Relaxed structures from a DFT study of SiH2I2 adsorbed on bare Co(0001)

They can include metastable forms and reference structures, such as a clean host or a free molecule. Learned potentials proposed many of the starting structures, and made any amorphous part.

A slab (64 Co, 2 H, 2 I and 1 Si atoms, net moment 115.3 μB), relaxed in r2SCAN+rVV10 with the first 32 atoms held:
69
Lattice="9.8533 0 0 -4.9267 8.5332 0 0 0 27" pbc="T T F"
Co 0 1.422 5
Co 2.463 1.422 5
Co 4.927 1.422 5
Co 7.39 1.422 5
Co -1.232 3.555 5
Co 1.232 3.555 5
Co 3.695 3.555 5
Co 6.158 3.555 5
Co -2.463 5.689 5
Co 0 5.689 5
Co 2.463 5.689 5
Co 4.927 5.689 5
Co -3.695 7.822 5
Co -1.232 7.822 5
Co 1.232 7.822 5
Co 3.695 7.822 5
Co 1.232 0.711 7.001
Co 3.695 0.711 7.001
Co 6.158 0.711 7.001
Co 8.622 0.711 7.001
Co 0 2.844 7.001
Co 2.463 2.844 7.001
Co 4.927 2.844 7.001
Co 7.39 2.844 7.001
Co -1.232 4.978 7.001
Co 1.232 4.978 7.001
Co 3.695 4.978 7.001
Co 6.158 4.978 7.001
Co -2.463 7.111 7.001
Co 0 7.111 7.001
Co 2.463 7.111 7.001
Co 4.927 7.111 7.001
Co 4.893 1.435 9.048
Co 1.199 3.57 9.043
Co 6.131 3.561 9.041
Co 2.438 5.704 9.047
Co -0.033 1.436 9.111
Co 2.422 1.431 9.073
Co 7.37 1.426 9.072
Co -1.259 3.575 9.05
Co 3.658 3.573 9.057
Co -2.5 5.716 9.072
Co -0.032 5.708 9.056
Co 4.897 5.712 9.073
Co -3.729 7.839 9.111
Co -1.266 7.834 9.057
Co 1.198 7.832 9.056
Co 3.674 7.851 9.075
Co 1.212 5.01 10.943
Co 3.679 0.728 11
Co 6.13 0.729 10.97
Co 4.904 2.848 10.972
Co -0.023 2.919 10.992
Co 2.45 2.859 10.964
Co 7.354 2.857 10.965
Co 6.135 4.936 11.003
Co -1.266 4.992 10.985
Co 3.675 4.982 11.002
Co -0.012 7.121 11.003
Co 2.422 7.116 10.988
Co 1.235 0.729 11.087
Co 8.57 0.723 11.118
Co -2.466 7.137 11.105
Co 4.88 7.106 11.086
H 3.642 7.715 12.049
H -1.243 7.822 12.044
Si 6.138 6.286 12.738
I 0.05 1.777 13.278
I 6.135 6.336 15.165

A slab (64 Co, 2 H, 2 I and 1 Si atoms, net moment 115.5 μB), relaxed in r2SCAN+rVV10 with the first 32 atoms held:
69
Lattice="9.8533 0 0 -4.9267 8.5332 0 0 0 27" pbc="T T F"
Co 0 1.422 5
Co 2.463 1.422 5
Co 4.927 1.422 5
Co 7.39 1.422 5
Co -1.232 3.555 5
Co 1.232 3.555 5
Co 3.695 3.555 5
Co 6.158 3.555 5
Co -2.463 5.689 5
Co 0 5.689 5
Co 2.463 5.689 5
Co 4.927 5.689 5
Co -3.695 7.822 5
Co -1.232 7.822 5
Co 1.232 7.822 5
Co 3.695 7.822 5
Co 1.232 0.711 7.001
Co 3.695 0.711 7.001
Co 6.158 0.711 7.001
Co 8.622 0.711 7.001
Co 0 2.844 7.001
Co 2.463 2.844 7.001
Co 4.927 2.844 7.001
Co 7.39 2.844 7.001
Co -1.232 4.978 7.001
Co 1.232 4.978 7.001
Co 3.695 4.978 7.001
Co 6.158 4.978 7.001
Co -2.463 7.111 7.001
Co 0 7.111 7.001
Co 2.463 7.111 7.001
Co 4.927 7.111 7.001
Co 2.432 5.701 9.05
Co -3.727 7.843 9.035
Co 1.198 7.836 9.028
Co 4.887 1.441 9.053
Co 7.362 1.438 9.051
Co -0.028 1.454 9.097
Co 2.427 1.454 9.098
Co -1.261 3.573 9.094
Co 1.199 3.558 9.106
Co 3.659 3.575 9.096
Co 6.125 3.562 9.057
Co -2.495 5.702 9.058
Co -0.034 5.699 9.051
Co 4.893 5.702 9.057
Co -1.269 7.84 9.054
Co 3.666 7.841 9.054
Co 6.131 0.714 10.949
Co 3.687 0.71 10.989
Co 8.58 0.714 10.988
Co 4.922 2.833 11.008
Co 7.337 2.832 11.006
Co -1.258 5.042 11.015
Co 1.204 5.017 10.967
Co 3.667 5.043 11.015
Co 6.133 4.986 10.956
Co -2.479 7.117 10.99
Co -0.022 7.136 10.951
Co 2.431 7.138 10.952
Co 4.89 7.119 10.989
Co 1.206 0.655 11.067
Co -0.038 2.865 11.142
Co 2.443 2.856 11.143
H -3.713 7.845 12.04
Si 1.189 1.949 12.786
I -1.515 3.739 13.273
I 3.935 3.758 13.266
H 1.199 1.855 14.272

A slab (64 Co, 2 H, 2 I and 1 Si atoms, net moment 115.3 μB), relaxed in r2SCAN+rVV10 with the first 32 atoms held:
69
Lattice="9.8533 0 0 -4.9267 8.5332 0 0 0 27" pbc="T T F"
Co 0 1.422 5
Co 2.463 1.422 5
Co 4.927 1.422 5
Co 7.39 1.422 5
Co -1.232 3.555 5
Co 1.232 3.555 5
Co 3.695 3.555 5
Co 6.158 3.555 5
Co -2.463 5.689 5
Co 0 5.689 5
Co 2.463 5.689 5
Co 4.927 5.689 5
Co -3.695 7.822 5
Co -1.232 7.822 5
Co 1.232 7.822 5
Co 3.695 7.822 5
Co 1.232 0.711 7.001
Co 3.695 0.711 7.001
Co 6.158 0.711 7.001
Co 8.622 0.711 7.001
Co 0 2.844 7.001
Co 2.463 2.844 7.001
Co 4.927 2.844 7.001
Co 7.39 2.844 7.001
Co -1.232 4.978 7.001
Co 1.232 4.978 7.001
Co 3.695 4.978 7.001
Co 6.158 4.978 7.001
Co -2.463 7.111 7.001
Co 0 7.111 7.001
Co 2.463 7.111 7.001
Co 4.927 7.111 7.001
Co 7.348 1.449 9.045
Co -2.508 5.712 9.05
Co 2.417 1.44 9.077
Co 4.882 1.447 9.051
Co -0.03 1.453 9.091
Co -1.266 3.575 9.069
Co 1.184 3.578 9.068
Co 3.65 3.577 9.054
Co 6.114 3.579 9.058
Co -0.045 5.715 9.055
Co 2.42 5.724 9.073
Co 4.887 5.71 9.056
Co -1.272 7.846 9.054
Co 1.199 7.839 9.075
Co 3.643 7.84 9.074
Co -3.739 7.854 9.069
Co 3.668 0.729 10.984
Co 6.117 0.74 10.965
Co 8.575 0.737 10.957
Co 2.441 2.869 10.982
Co 4.888 2.861 10.989
Co 7.343 2.87 10.973
Co -1.268 5.002 10.976
Co 1.195 4.994 10.971
Co 3.664 4.978 10.974
Co 6.128 4.995 10.982
Co -2.493 7.125 10.978
Co -0.045 7.13 10.975
Co 4.904 7.117 10.973
Co 1.209 0.711 11.061
Co -0.044 2.89 11.063
Co 2.43 7.134 11.08
I 0.401 1.736 13.442
I 2.78 6.991 13.726
H 6.991 1.651 14.057
Si 8.119 0.789 14.471
H 8.35 0.763 15.936

A slab (64 Co, 2 H, 2 I and 1 Si atoms, net moment 115.3 μB), relaxed in r2SCAN+rVV10 with the first 32 atoms held:
69
Lattice="9.8533 0 0 -4.9267 8.5332 0 0 0 27" pbc="T T F"
Co 0 1.422 5
Co 2.463 1.422 5
Co 4.927 1.422 5
Co 7.39 1.422 5
Co -1.232 3.555 5
Co 1.232 3.555 5
Co 3.695 3.555 5
Co 6.158 3.555 5
Co -2.463 5.689 5
Co 0 5.689 5
Co 2.463 5.689 5
Co 4.927 5.689 5
Co -3.695 7.822 5
Co -1.232 7.822 5
Co 1.232 7.822 5
Co 3.695 7.822 5
Co 1.232 0.711 7.001
Co 3.695 0.711 7.001
Co 6.158 0.711 7.001
Co 8.622 0.711 7.001
Co 0 2.844 7.001
Co 2.463 2.844 7.001
Co 4.927 2.844 7.001
Co 7.39 2.844 7.001
Co -1.232 4.978 7.001
Co 1.232 4.978 7.001
Co 3.695 4.978 7.001
Co 6.158 4.978 7.001
Co -2.463 7.111 7.001
Co 0 7.111 7.001
Co 2.463 7.111 7.001
Co 4.927 7.111 7.001
Co -1.277 3.582 9.049
Co 3.65 7.847 9.047
Co -0.035 1.443 9.069
Co 2.409 1.445 9.072
Co 4.884 1.448 9.053
Co 7.344 1.446 9.055
Co 1.187 3.584 9.057
Co 3.65 3.577 9.051
Co 6.117 3.588 9.08
Co -2.521 5.719 9.093
Co -0.045 5.714 9.058
Co 2.42 5.713 9.057
Co 4.895 5.706 9.069
Co -1.276 7.839 9.063
Co 1.188 7.848 9.059
Co -3.73 7.856 9.091
Co 3.678 0.742 10.968
Co 6.121 0.729 10.992
Co 8.579 0.732 10.975
Co 4.881 2.85 10.982
Co 7.372 2.848 10.974
Co -0.038 2.866 10.975
Co 2.427 2.872 10.977
Co -1.26 4.998 10.979
Co 1.193 4.995 10.985
Co 3.638 4.997 10.972
Co -2.481 7.138 11.042
Co -0.025 7.131 10.978
Co 2.426 7.134 10.982
Co 4.863 7.122 10.956
Co 1.185 0.747 11.067
Co 6.114 4.981 11.073
I -3.001 8.315 13.479
I 5.869 4.407 13.709
H 3.882 6.983 14.074
Si 5.249 6.661 14.542
H 5.418 6.726 16.014

A slab (64 Co, 2 H, 2 I and 1 Si atoms, net moment 103.4 μB), relaxed in rev-vdW-DF2 with the first 32 atoms held:
69
Lattice="9.8918 0 0 -4.9459 8.5665 0 0 0 27.1053" pbc="T T F"
Co 0 1.428 5.019
Co 2.473 1.428 5.019
Co 4.946 1.428 5.019
Co 7.419 1.428 5.019
Co -1.237 3.569 5.019
Co 1.237 3.569 5.019
Co 3.709 3.569 5.019
Co 6.182 3.569 5.019
Co -2.473 5.711 5.019
Co 0 5.711 5.019
Co 2.473 5.711 5.019
Co 4.946 5.711 5.019
Co -3.709 7.853 5.019
Co -1.237 7.853 5.019
Co 1.237 7.853 5.019
Co 3.709 7.853 5.019
Co 1.237 0.714 7.028
Co 3.709 0.714 7.028
Co 6.182 0.714 7.028
Co 8.656 0.714 7.028
Co 0 2.855 7.028
Co 2.473 2.855 7.028
Co 4.946 2.855 7.028
Co 7.419 2.855 7.028
Co -1.237 4.997 7.028
Co 1.237 4.997 7.028
Co 3.709 4.997 7.028
Co 6.182 4.997 7.028
Co -2.473 7.139 7.028
Co 0 7.139 7.028
Co 2.473 7.139 7.028
Co 4.946 7.139 7.028
Co 0.013 1.42 9.072
Co 2.473 1.429 9.074
Co 4.963 1.429 9.074
Co 7.424 1.42 9.072
Co -1.228 3.566 9.059
Co 1.251 3.566 9.07
Co 3.717 3.559 9.091
Co 6.184 3.565 9.07
Co -2.466 5.707 9.062
Co 0.009 5.707 9.063
Co 2.48 5.706 9.064
Co 4.953 5.707 9.063
Co -1.228 7.844 9.055
Co 3.717 7.846 9.062
Co -3.702 7.856 9.073
Co 1.246 7.856 9.073
Co 3.714 0.687 10.965
Co 8.66 0.708 10.999
Co -0.024 2.87 10.997
Co 2.474 2.865 11.046
Co 4.952 2.864 11.046
Co 7.452 2.87 10.998
Co -1.233 4.996 11.014
Co 1.237 5.007 11.006
Co 3.713 5.01 11.012
Co 6.19 5.006 11.004
Co -2.463 7.124 11.003
Co 0.001 7.124 11.004
Co 2.483 7.13 11.006
Co 4.945 7.13 11.005
Co 1.24 0.696 11.054
Co 6.188 0.695 11.056
I 1.628 1.836 13.426
I 5.799 1.849 13.422
H -1.225 7.892 14.297
Si 3.717 0.798 14.54
H 3.713 1.133 15.999

A slab (64 Co, 2 H, 2 I and 1 Si atoms, net moment 105.9 μB), relaxed in vdW-DF2 with the first 32 atoms held:
69
Lattice="10.2031 0 0 -5.1016 8.8362 0 0 0 27.9585" pbc="T T F"
Co 0 1.472 5.178
Co 2.55 1.472 5.178
Co 5.102 1.472 5.178
Co 7.652 1.472 5.178
Co -1.276 3.681 5.178
Co 1.276 3.681 5.178
Co 3.826 3.681 5.178
Co 6.377 3.681 5.178
Co -2.55 5.891 5.178
Co 0 5.891 5.178
Co 2.55 5.891 5.178
Co 5.102 5.891 5.178
Co -3.826 8.1 5.178
Co -1.276 8.1 5.178
Co 1.276 8.1 5.178
Co 3.826 8.1 5.178
Co 1.276 0.736 7.249
Co 3.826 0.736 7.249
Co 6.377 0.736 7.249
Co 8.928 0.736 7.249
Co 0 2.945 7.249
Co 2.55 2.945 7.249
Co 5.102 2.945 7.249
Co 7.652 2.945 7.249
Co -1.276 5.155 7.249
Co 1.276 5.155 7.249
Co 3.826 5.155 7.249
Co 6.377 5.155 7.249
Co -2.55 7.363 7.249
Co 0 7.363 7.249
Co 2.55 7.363 7.249
Co 5.102 7.363 7.249
Co 0.018 1.462 9.367
Co 2.558 1.463 9.357
Co 5.118 1.472 9.36
Co 7.668 1.466 9.355
Co -1.263 3.674 9.358
Co 1.288 3.677 9.355
Co 3.845 3.672 9.364
Co 6.386 3.671 9.369
Co -2.538 5.881 9.357
Co 0.013 5.883 9.361
Co 2.564 5.883 9.358
Co 5.116 5.885 9.356
Co -3.813 8.098 9.366
Co -1.261 8.089 9.35
Co 1.289 8.092 9.357
Co 3.839 8.092 9.357
Co 3.842 0.719 11.329
Co 2.556 2.947 11.342
Co 1.288 0.731 11.396
Co 6.392 0.724 11.352
Co 8.931 0.729 11.354
Co 0.003 2.947 11.355
Co 5.109 2.938 11.397
Co 7.669 2.939 11.358
Co -1.266 5.149 11.363
Co 1.284 5.151 11.361
Co 3.833 5.158 11.354
Co 6.391 5.155 11.355
Co -2.536 7.349 11.352
Co 0.011 7.357 11.361
Co 2.56 7.358 11.362
Co 5.108 7.354 11.356
H -0.7 8.606 14.602
I 1.335 0.902 14.849
I 4.944 2.994 14.831
Si 3.783 0.842 15.405
H 3.916 0.625 16.858

The free adsorbate (2 H, 2 I and 1 Si atoms), relaxed in rev-vdW-DF2:
5
pbc="F F F"
Si -0.121 0.177 0.022
H -0.171 1.282 -0.968
H -1.008 0.439 1.184
I 2.18 -0.021 0.839
I -0.88 -1.877 -1.078

The free adsorbate (2 H, 2 I and 1 Si atoms), relaxed in vdW-DF2:
5
pbc="F F F"
Si -0.125 0.183 0.023
H -0.177 1.282 -0.958
H -1.006 0.445 1.175
I 2.215 -0.008 0.858
I -0.907 -1.901 -1.098

A slab (64 Co, 2 H, 2 I and 1 Si atoms, net moment 102.5 μB), relaxed in rev-vdW-DF2 with the first 32 atoms held:
69
Lattice="9.8918 0 0 -4.9459 8.5665 0 0 0 27.1053" pbc="T T F"
Co 0 1.428 5.019
Co 2.473 1.428 5.019
Co 4.946 1.428 5.019
Co 7.419 1.428 5.019
Co -1.237 3.569 5.019
Co 1.237 3.569 5.019
Co 3.709 3.569 5.019
Co 6.182 3.569 5.019
Co -2.473 5.711 5.019
Co 0 5.711 5.019
Co 2.473 5.711 5.019
Co 4.946 5.711 5.019
Co -3.709 7.853 5.019
Co -1.237 7.853 5.019
Co 1.237 7.853 5.019
Co 3.709 7.853 5.019
Co 1.237 0.714 7.028
Co 3.709 0.714 7.028
Co 6.182 0.714 7.028
Co 8.656 0.714 7.028
Co 0 2.855 7.028
Co 2.473 2.855 7.028
Co 4.946 2.855 7.028
Co 7.419 2.855 7.028
Co -1.237 4.997 7.028
Co 1.237 4.997 7.028
Co 3.709 4.997 7.028
Co 6.182 4.997 7.028
Co -2.473 7.139 7.028
Co 0 7.139 7.028
Co 2.473 7.139 7.028
Co 4.946 7.139 7.028
Co 0.002 1.412 9.044
Co -2.485 5.708 9.04
Co 2.48 1.423 9.072
Co 4.952 1.43 9.064
Co 7.414 1.425 9.061
Co -1.233 3.565 9.053
Co 1.243 3.568 9.059
Co 3.71 3.566 9.081
Co 6.179 3.57 9.08
Co 0 5.72 9.061
Co 2.485 5.715 9.052
Co 4.947 5.701 9.077
Co -1.225 7.846 9.069
Co 1.238 7.849 9.081
Co 3.706 7.845 9.064
Co -3.707 7.851 9.059
Co 1.234 0.705 11.032
Co 3.697 0.709 11.017
Co 6.186 0.746 11.01
Co 8.677 0.721 10.987
Co -0.005 2.811 11.007
Co 4.949 2.845 11.024
Co 7.453 2.862 11.012
Co -1.265 5.016 10.996
Co 1.251 4.99 10.995
Co 3.683 5.002 11.026
Co 6.205 5.015 11.041
Co -2.472 7.132 10.987
Co 2.488 7.129 11.035
Co 4.955 7.153 10.989
Co 2.443 2.854 11.06
Co -0.014 7.13 11.07
H 2.47 1.393 12.032
Si -0.049 4.247 12.687
I 4.939 4.287 13.222
I 1.318 8.011 13.241
H -0.018 4.311 14.189

A slab (64 Co, 2 H, 2 I and 1 Si atoms, net moment 105 μB), relaxed in vdW-DF2 with the first 32 atoms held:
69
Lattice="10.2031 0 0 -5.1016 8.8362 0 0 0 27.9585" pbc="T T F"
Co 0 1.472 5.178
Co 2.55 1.472 5.178
Co 5.102 1.472 5.178
Co 7.652 1.472 5.178
Co -1.276 3.681 5.178
Co 1.276 3.681 5.178
Co 3.826 3.681 5.178
Co 6.377 3.681 5.178
Co -2.55 5.891 5.178
Co 0 5.891 5.178
Co 2.55 5.891 5.178
Co 5.102 5.891 5.178
Co -3.826 8.1 5.178
Co -1.276 8.1 5.178
Co 1.276 8.1 5.178
Co 3.826 8.1 5.178
Co 1.276 0.736 7.249
Co 3.826 0.736 7.249
Co 6.377 0.736 7.249
Co 8.928 0.736 7.249
Co 0 2.945 7.249
Co 2.55 2.945 7.249
Co 5.102 2.945 7.249
Co 7.652 2.945 7.249
Co -1.276 5.155 7.249
Co 1.276 5.155 7.249
Co 3.826 5.155 7.249
Co 6.377 5.155 7.249
Co -2.55 7.363 7.249
Co 0 7.363 7.249
Co 2.55 7.363 7.249
Co 5.102 7.363 7.249
Co 0.007 1.457 9.333
Co 2.561 1.462 9.347
Co 7.645 1.465 9.344
Co -1.265 3.678 9.342
Co -2.562 5.88 9.328
Co 2.565 5.892 9.347
Co -3.824 8.097 9.342
Co 5.112 1.471 9.36
Co 1.281 3.676 9.353
Co 3.827 3.674 9.373
Co 6.372 3.681 9.369
Co 0.003 5.897 9.36
Co 5.105 5.876 9.373
Co -1.259 8.09 9.358
Co 1.279 8.093 9.378
Co 3.821 8.086 9.351
Co 8.957 0.745 11.316
Co 7.687 2.942 11.331
Co -2.552 7.347 11.323
Co 5.113 7.386 11.323
Co 1.274 0.724 11.38
Co 3.812 0.729 11.358
Co 6.383 0.769 11.367
Co -0.014 2.903 11.382
Co 2.519 2.938 11.393
Co 5.11 2.938 11.375
Co 1.292 5.135 11.359
Co -1.307 5.176 11.371
Co 3.798 5.155 11.383
Co 6.398 5.17 11.4
Co -0.02 7.361 11.415
Co 2.568 7.351 11.391
H 2.555 1.44 12.365
Si -0.046 4.396 13.075
I 5.095 4.417 13.727
I 1.387 8.308 13.754
H -0.009 4.453 14.568
